Relaxed point defects in Ga2TeSe (R3m)

Each is one defect in a periodic cell, named by the atoms that it adds and removes. Nearby atoms may have rearranged, and its site needn't be the most stable one. Unless it was free, the lattice is the bulk crystal's, which may come from another functional.

One Ga vacancy (Ga31Se16Te16), relaxed in r2SCAN+rVV10:
63
Lattice="7.8436 -4.5285 -8.2455 0 9.057 -8.2455 0 0 24.7366" pbc="T T T"
Ga 7.513 4.337 -14.221
Te 5.887 1.123 -9.606
Te 3.917 4.535 -9.606
Ga 3.937 2.272 -8.273
Ga 5.808 -1.16 -5.919
Ga 7.811 2.23 -5.865
Ga 1.9 5.608 -5.919
Ga 5.837 5.648 -5.865
Ga 3.902 2.252 -5.847
Se 7.774 -2.431 -5.014
Se 1.783 7.946 -5.014
Se 5.864 1.088 -4.784
Se 3.875 4.533 -4.784
Se 7.765 4.482 -4.736
Te 1.934 -1.082 -1.415
Te 5.973 -1.137 -1.376
Te 0.031 2.214 -1.415
Te 3.969 2.29 -1.439
Te 2.003 5.74 -1.376
Ga 3.905 -0.005 -0.17
Ga 1.949 3.382 -0.17
Ga 5.881 -3.391 -0.048
Ga 5.882 3.395 -0.046
Ga 0.005 6.787 -0.048
Ga 3.871 0.012 2.258
Ga 1.947 3.344 2.258
Ga 7.782 -0.016 2.428
Ga 5.847 3.374 2.382
Ga 3.878 6.746 2.428
Se 5.774 -1.138 3.45
Se 3.866 2.231 3.429
Se 1.902 5.568 3.45
Se 7.789 2.253 3.509
Se 5.847 5.617 3.509
Te 5.895 -3.367 6.922
Te 0.039 0.021 6.911
Te 7.779 0.048 6.95
Te 3.932 6.712 6.95
Te 0.032 6.787 6.922
Te 3.996 0.143 7.005
Te 2.123 3.387 7.005
Te 6.511 3.758 8.011
Ga 3.947 -2.205 8.239
Ga 0.065 4.519 8.239
Ga 7.838 -2.236 8.259
Ga 1.955 1.128 8.316
Ga 1.984 7.904 8.259
Ga 5.936 1.175 8.455
Ga 3.987 4.551 8.455
Ga 7.815 -2.28 10.692
Ga 1.9 1.096 10.746
Ga 1.934 7.906 10.692
Ga 5.8 1.014 10.863
Ga 3.78 4.514 10.863
Se 3.814 -0.101 11.874
Se 5.746 3.316 11.917
Se 1.82 3.352 11.874
Te 1.957 1.129 15.195
Ga 5.949 -1.189 16.393
Ga 1.945 5.745 16.393
Se 1.945 1.122 19.991
Se 3.893 -2.224 20.069
Se 0.021 4.482 20.069
